Relaxed structures: P21/c ZrO2(111) on P31c Ge3N4(10-10)

2 cells of ZrO2(111) on 2 of Ge3N4(10-10), with [10-1] along [1-210]; the film is strained by +3.1% and −4.7% in the plane and +1.2% along its normal. The learned potential PET-MAD placed the film on the substrate, for up to three pairs of terminations. DFT then relaxed up to 6 Å on each side of the interface, with the rest of the substrate held and the rest of the film rigid, and the same atoms of each slab alone.

The interface (72 Ge, 96 N, 112 O and 56 Zr atoms), relaxed in r2SCAN+rVV10:
336
Lattice="0 8.2073 0 -11.8711 0 0 0 0 56" pbc="T T F"
Ge -6.013 0.799 7.492
Ge -0.078 0.799 7.492
N -10.157 1.063 7.638
N -4.222 1.063 7.638
N -9.619 4.078 7.847
N -3.684 4.078 7.847
N -7.36 1.734 8.122
N -1.425 1.734 8.122
N -11.764 7.285 8.074
N -5.828 7.285 8.074
Ge -9.124 2.467 8.187
Ge -3.189 2.467 8.187
N -8.726 6.63 8.464
N -2.79 6.63 8.464
Ge -10.057 7.738 8.733
Ge -4.122 7.738 8.733
Ge -9.059 4.948 9.31
Ge -3.124 4.948 9.31
Ge -7.123 6.827 9.296
Ge -1.187 6.827 9.296
Ge -7.186 1.698 10.035
Ge -1.251 1.698 10.035
N -7.273 5.161 10.022
N -1.338 5.161 10.022
N -8.803 2.528 10.136
N -2.868 2.528 10.136
N -10.173 0.004 10.508
N -4.238 0.004 10.508
N -11.663 2.604 10.543
N -5.728 2.604 10.543
N -7.145 8.18 10.543
N -1.21 8.18 10.543
N -10.307 5.278 10.686
N -4.372 5.278 10.686
Ge -5.962 4.372 11.023
Ge -0.026 4.372 11.023
Ge -10.144 1.727 11.089
Ge -4.208 1.727 11.089
Ge -10.12 6.816 11.671
Ge -4.184 6.816 11.671
Ge -7.14 7.851 12.315
Ge -1.205 7.851 12.315
N -11.611 6.886 12.732
N -8.644 6.915 12.749
N -5.676 6.886 12.732
N -2.708 6.915 12.749
N -6.308 4.104 12.846
N -0.373 4.104 12.846
N -10.255 1.777 12.918
N -4.32 1.777 12.918
N -7.288 1.226 13.236
N -1.352 1.226 13.236
Ge -5.936 2.436 13.526
Ge -0.001 2.436 13.526
Ge -5.936 5.526 13.951
Ge -0.001 5.526 13.951
Ge -8.904 1.423 14.111
Ge -2.968 1.423 14.111
Ge -8.904 6.54 14.536
Ge -2.968 6.54 14.536
N -10.255 5.329 14.826
N -4.32 5.329 14.826
N -7.288 5.88 15.144
N -1.352 5.88 15.144
N -9.276 0 15.216
N -3.34 0 15.216
N -11.611 2.811 15.313
N -8.644 2.782 15.33
N -5.676 2.811 15.313
N -2.708 2.782 15.33
Ge -10.109 3.767 15.784
Ge -4.173 3.767 15.784
Ge -7.141 2.712 16.393
Ge -1.206 2.712 16.393
Ge -8.904 0.245 17
Ge -2.968 0.245 17
Ge -7.141 5.831 16.976
Ge -1.206 5.831 16.976
N -7.288 1.101 17.267
N -1.352 1.101 17.267
N -10.104 4.104 17.585
N -7.136 4.104 17.585
N -4.168 4.104 17.585
N -1.201 4.104 17.585
N -11.611 6.717 17.602
N -8.644 6.717 17.568
N -5.676 6.717 17.602
N -2.708 6.717 17.568
N -10.255 1.101 17.903
N -4.32 1.101 17.903
Ge -5.936 0.245 18.17
Ge -0.001 0.245 18.17
Ge -10.109 5.831 18.194
Ge -4.173 5.831 18.194
Ge -10.109 2.712 18.777
Ge -4.173 2.712 18.777
Ge -7.141 3.767 19.386
Ge -1.206 3.767 19.386
N -11.611 2.782 19.84
N -5.676 2.782 19.84
N -8.644 2.811 19.857
N -2.708 2.811 19.857
N -6.308 0 19.954
N -0.373 0 19.954
N -10.255 5.88 20.026
N -4.32 5.88 20.026
N -7.288 5.329 20.344
N -1.352 5.329 20.344
Ge -5.936 6.54 20.634
Ge -0.001 6.54 20.634
Ge -5.936 1.423 21.059
Ge -0.001 1.423 21.059
Ge -8.904 5.526 21.219
Ge -2.968 5.526 21.219
Ge -8.904 2.436 21.644
Ge -2.968 2.436 21.644
N -10.255 1.226 21.933
N -4.32 1.226 21.933
N -7.288 1.777 22.252
N -1.352 1.777 22.252
N -9.276 4.104 22.323
N -3.34 4.104 22.323
N -11.611 6.915 22.421
N -8.644 6.886 22.438
N -5.676 6.915 22.421
N -2.708 6.886 22.438
Ge -10.111 7.861 22.875
Ge -4.175 7.867 22.864
Ge -7.147 6.804 23.504
Ge -1.212 6.816 23.498
Ge -7.17 1.743 24.121
Ge -1.235 1.782 24.095
Ge -8.897 4.343 24.119
Ge -2.998 4.359 24.121
N -7.334 5.253 24.509
N -1.425 5.261 24.495
N -4.225 0.016 24.633
N -1.236 0.034 24.643
N -8.71 2.59 24.605
N -2.783 2.608 24.616
N -10.161 0.002 24.653
N -7.211 8.205 24.668
N -11.791 2.707 24.957
Ge -10.23 1.771 25.124
N -10.199 5.106 25.121
N -4.302 5.126 25.12
Ge -4.247 1.749 25.197
N -5.888 2.596 25.175
Ge -0.09 4.633 25.683
Ge -6.053 4.764 25.812
Ge -4.21 6.809 25.821
Ge -10.154 6.781 25.855
Ge -7.126 7.626 26.408
Ge -1.161 7.6 26.352
N -11.765 6.412 26.595
N -5.795 6.511 26.646
N -10.196 1.812 26.97
N -2.886 7.258 26.992
N -4.225 1.796 27.074
N -8.86 7.221 27.112
Ge -5.999 2.328 27.362
N -0.538 3.947 27.456
N -6.485 4.045 27.489
N -1.11 0.813 27.614
N -7.109 0.874 27.584
Ge -11.848 2.245 27.608
Ge -2.964 0.726 27.711
Ge -8.958 0.768 27.694
O -2.785 5.484 29.194
O -5.846 2.387 29.328
O -9.051 1.178 29.396
O -11.603 2.156 29.435
Zr -1.054 4.627 29.394
O -0.01 6.567 29.4
O -3.003 0.569 29.495
O -5.699 6.195 29.544
O -8.761 4.652 29.641
Zr -6.627 4.49 29.727
Zr -0.761 0.18 30.141
Zr -3.893 6.817 30.105
Zr -9.77 2.939 30.203
Zr -7.1 0.782 30.325
Zr -10.038 6.304 30.343
Zr -4.058 2.329 30.476
O -2.261 3.242 30.555
O -11.133 4.48 30.693
O -8.252 7.348 30.716
O -5.115 0.397 30.82
O -7.8 2.555 31.1
O -5.034 3.984 31.116
O -1.978 7.118 31.223
O -10.919 8.06 31.201
O -1.004 1.335 31.883
O -7.052 5.323 31.905
O -10.134 2.491 32.138
O -4.241 6.474 32.119
O -9.759 5.896 32.33
O -3.754 1.836 32.395
O -6.963 0.52 32.496
O -1.023 4.665 32.601
Zr -7.961 6.851 32.834
Zr -1.983 2.851 32.867
Zr -4.91 0.169 32.985
Zr -10.914 4.331 32.981
Zr -5.408 4.798 33.031
Zr -11.309 0.695 33.094
Zr -2.288 6.286 33.117
Zr -8.239 2.207 33.199
O -9.295 0.334 33.542
O -3.378 4.408 33.522
O -6.552 3.244 33.672
O -0.62 7.394 33.682
O -6.067 6.677 33.942
O -0.115 2.574 33.966
O -9.251 3.712 34.175
O -3.318 7.792 34.166
O -5.154 1.282 34.705
O -11.089 5.386 34.705
O -2.45 2.334 34.95
O -8.385 6.438 34.95
O -7.833 1.574 35.2
O -1.897 5.678 35.2
O -11.107 0.501 35.36
O -5.171 4.604 35.36
Zr -6.211 2.718 35.74
Zr -0.275 6.821 35.74
Zr -9.09 0.106 35.818
Zr -3.154 4.209 35.818
Zr -3.618 0.624 35.962
Zr -0.563 2.115 36.037
Zr -9.553 4.728 35.962
Zr -6.498 6.218 36.037
O -1.601 0.229 36.416
O -7.537 4.332 36.416
O -10.812 3.259 36.578
O -4.876 7.362 36.578
O -4.323 2.501 36.827
O -10.258 6.604 36.827
O -1.62 3.548 37.076
O -7.556 7.652 37.076
O -9.332 1.198 37.578
O -3.397 5.302 37.578
O -6.628 2.25 37.824
O -0.693 6.354 37.824
O -0.14 1.49 38.073
O -6.076 5.593 38.073
O -3.414 0.416 38.233
O -9.35 4.52 38.233
Zr -10.39 2.634 38.614
Zr -4.454 6.737 38.614
Zr -1.397 0.021 38.691
Zr -7.333 4.125 38.691
Zr -7.797 0.54 38.835
Zr -1.861 4.644 38.835
Zr -4.742 2.031 38.91
Zr -10.677 6.134 38.91
O -5.78 0.144 39.289
O -11.715 4.248 39.289
O -3.119 3.175 39.452
O -9.055 7.278 39.452
O -8.502 2.417 39.701
O -2.566 6.52 39.701
O -5.799 3.464 39.949
O -11.734 7.568 39.949
O -1.64 1.114 40.452
O -7.575 5.218 40.452
O -10.807 2.166 40.697
O -4.872 6.27 40.697
O -4.319 1.406 40.947
O -10.255 5.509 40.947
O -7.593 0.332 41.107
O -1.657 4.436 41.107
Zr -2.697 2.549 41.487
Zr -8.633 6.653 41.487
Zr -11.512 4.041 41.564
Zr -5.576 8.145 41.564
Zr -0.104 0.456 41.709
Zr -6.04 4.56 41.709
Zr -8.92 1.947 41.783
Zr -2.985 6.05 41.783
O -9.958 0.06 42.163
O -4.023 4.164 42.163
O -7.298 3.09 42.325
O -1.362 7.194 42.325
O -0.809 2.332 42.574
O -6.745 6.436 42.574
O -9.977 3.38 42.822
O -4.042 7.484 42.822
O -5.839 0.988 43.341
O -11.775 5.091 43.341
O -3.122 2.069 43.582
O -9.057 6.173 43.582
O -8.527 1.351 43.806
O -2.592 5.454 43.806
O -11.783 0.245 43.967
O -5.848 4.349 43.967
Zr -6.875 2.459 44.321
Zr -0.939 6.563 44.321
Zr -3.826 3.973 44.437
Zr -9.761 8.077 44.437
Zr -4.267 0.379 44.584
Zr -10.203 4.482 44.584
Zr -1.245 1.846 44.69
Zr -7.18 5.95 44.69
O -8.188 4.085 45.028
O -2.253 8.188 45.028
O -11.423 2.951 45.209
O -5.488 7.055 45.209
O -4.995 2.232 45.442
O -10.931 6.336 45.442
O -2.234 3.369 45.643
O -8.17 7.473 45.643
O -10.127 0.831 46.203
O -4.191 4.934 46.203
O -7.333 1.981 46.338
O -1.398 6.084 46.338
O -0.922 1.302 46.829
O -6.857 5.406 46.829
O -4.046 0.191 46.87
O -9.981 4.294 46.87
Zr -11.104 2.468 47.192
Zr -5.168 6.572 47.192
Zr -7.978 3.67 47.272
Zr -2.042 7.774 47.272
Zr -8.545 0.226 47.451
Zr -5.379 1.845 47.502
Zr -2.61 4.329 47.451
Zr -11.315 5.949 47.502
O -0.498 4.1 47.962
O -6.433 8.204 47.962
O -3.686 2.821 48.122
O -9.621 6.924 48.122
O -9.309 2.117 48.205
O -3.374 6.221 48.205
O -6.517 3.149 48.494
O -0.581 7.253 48.494

The strained slab of P21/c ZrO2(111) alone (112 O and 56 Zr atoms), relaxed in r2SCAN+rVV10:
168
Lattice="0 8.2073 0 -11.8711 0 0 0 0 33.6" pbc="T T F"
O -8.599 1.52 7.074
O -2.663 5.623 7.074
O -5.807 2.549 7.371
O -11.742 6.653 7.371
O -11.443 1.856 7.461
O -5.507 5.961 7.461
O -2.747 0.565 7.609
O -8.683 4.669 7.609
Zr -0.641 0.341 8.116
Zr -9.735 2.818 8.062
Zr -6.576 4.445 8.116
Zr -3.799 6.922 8.062
Zr -7.137 0.985 8.289
Zr -1.201 5.089 8.289
Zr -4.01 2.199 8.371
Zr -9.946 6.303 8.371
O -5.129 0.372 8.704
O -2.32 3.357 8.735
O -11.064 4.475 8.704
O -8.255 7.461 8.735
O -7.789 2.677 9.222
O -1.853 6.781 9.222
O -4.988 3.845 9.361
O -10.924 7.948 9.361
O -1.024 1.289 9.93
O -6.959 5.393 9.93
O -10.124 2.429 10.125
O -4.188 6.533 10.125
O -3.7 1.721 10.362
O -9.635 5.824 10.362
O -6.93 0.58 10.528
O -0.994 4.684 10.528
Zr -2.006 2.819 10.878
Zr -7.942 6.923 10.878
Zr -4.916 0.184 10.982
Zr -10.851 4.288 10.983
Zr -11.293 0.692 11.127
Zr -5.357 4.795 11.127
Zr -8.242 2.205 11.241
Zr -2.307 6.309 11.241
O -9.271 0.315 11.598
O -3.336 4.418 11.598
O -6.585 3.306 11.75
O -0.649 7.409 11.75
O -0.126 2.6 11.983
O -6.061 6.704 11.983
O -9.271 3.681 12.222
O -3.336 7.785 12.222
O -5.142 1.281 12.744
O -11.077 5.385 12.744
O -2.438 2.333 12.99
O -8.373 6.437 12.99
O -7.821 1.573 13.239
O -1.885 5.676 13.239
O -11.095 0.499 13.399
O -5.159 4.603 13.399
Zr -6.199 2.717 13.78
Zr -0.264 6.82 13.78
Zr -9.078 0.105 13.857
Zr -3.143 4.208 13.857
Zr -3.606 0.623 14.001
Zr -9.542 4.727 14.001
Zr -0.551 2.114 14.076
Zr -6.487 6.217 14.076
O -1.589 0.228 14.455
O -7.525 4.331 14.455
O -10.8 3.257 14.618
O -4.864 7.361 14.618
O -4.311 2.499 14.867
O -10.247 6.603 14.867
O -1.608 3.547 15.115
O -7.544 7.651 15.115
O -9.32 1.197 15.618
O -3.385 5.301 15.618
O -6.617 2.249 15.863
O -0.681 6.353 15.863
O -0.129 1.489 16.113
O -6.064 5.592 16.113
O -3.402 0.415 16.273
O -9.338 4.519 16.273
Zr -1.386 0.02 16.73
Zr -10.378 2.632 16.653
Zr -7.321 4.124 16.73
Zr -4.442 6.736 16.653
Zr -7.785 0.539 16.874
Zr -4.73 2.03 16.949
Zr -1.849 4.643 16.874
Zr -10.665 6.133 16.949
O -5.768 0.143 17.329
O -11.703 4.247 17.329
O -3.107 3.173 17.491
O -9.043 7.277 17.491
O -8.49 2.415 17.74
O -2.554 6.519 17.74
O -5.787 3.463 17.988
O -11.722 7.567 17.988
O -1.628 1.113 18.491
O -7.563 5.217 18.491
O -10.795 2.165 18.736
O -4.86 6.269 18.736
O -4.307 1.405 18.986
O -10.243 5.508 18.986
O -7.581 0.331 19.146
O -1.645 4.435 19.146
Zr -2.685 2.548 19.526
Zr -8.621 6.652 19.526
Zr -11.5 4.04 19.604
Zr -5.564 8.144 19.604
Zr -0.092 0.455 19.748
Zr -6.028 4.559 19.748
Zr -8.908 1.946 19.823
Zr -2.973 6.049 19.823
O -9.946 0.059 20.202
O -4.011 4.163 20.202
O -7.286 3.089 20.364
O -1.35 7.193 20.364
O -0.797 2.331 20.613
O -6.733 6.435 20.613
O -9.965 3.379 20.862
O -4.03 7.483 20.862
O -5.827 0.987 21.38
O -11.763 5.09 21.38
O -3.11 2.068 21.622
O -9.045 6.172 21.622
O -8.515 1.349 21.845
O -2.58 5.453 21.845
O -11.771 0.244 22.007
O -5.836 4.348 22.007
Zr -6.863 2.458 22.36
Zr -0.927 6.562 22.36
Zr -3.814 3.972 22.476
Zr -9.749 8.075 22.476
Zr -4.255 0.378 22.623
Zr -10.191 4.481 22.623
Zr -1.233 1.845 22.73
Zr -7.168 5.949 22.73
O -8.176 4.084 23.068
O -2.241 8.187 23.068
O -11.411 2.95 23.249
O -5.476 7.054 23.249
O -4.983 2.231 23.481
O -10.919 6.335 23.481
O -2.222 3.368 23.682
O -8.158 7.472 23.682
O -10.115 0.83 24.242
O -4.179 4.933 24.242
O -7.322 1.98 24.378
O -1.386 6.083 24.378
O -4.034 0.189 24.909
O -0.91 1.301 24.868
O -9.97 4.293 24.909
O -6.846 5.405 24.868
Zr -11.092 2.467 25.231
Zr -5.156 6.57 25.231
Zr -7.966 3.669 25.311
Zr -2.03 7.773 25.311
Zr -8.533 0.225 25.49
Zr -5.367 1.844 25.541
Zr -2.598 4.328 25.49
Zr -11.303 5.947 25.541
O -0.486 4.099 26.001
O -6.421 8.203 26.001
O -9.297 2.116 26.244
O -3.674 2.82 26.162
O -3.362 6.22 26.244
O -9.609 6.923 26.162
O -6.505 3.148 26.533
O -0.57 7.252 26.533
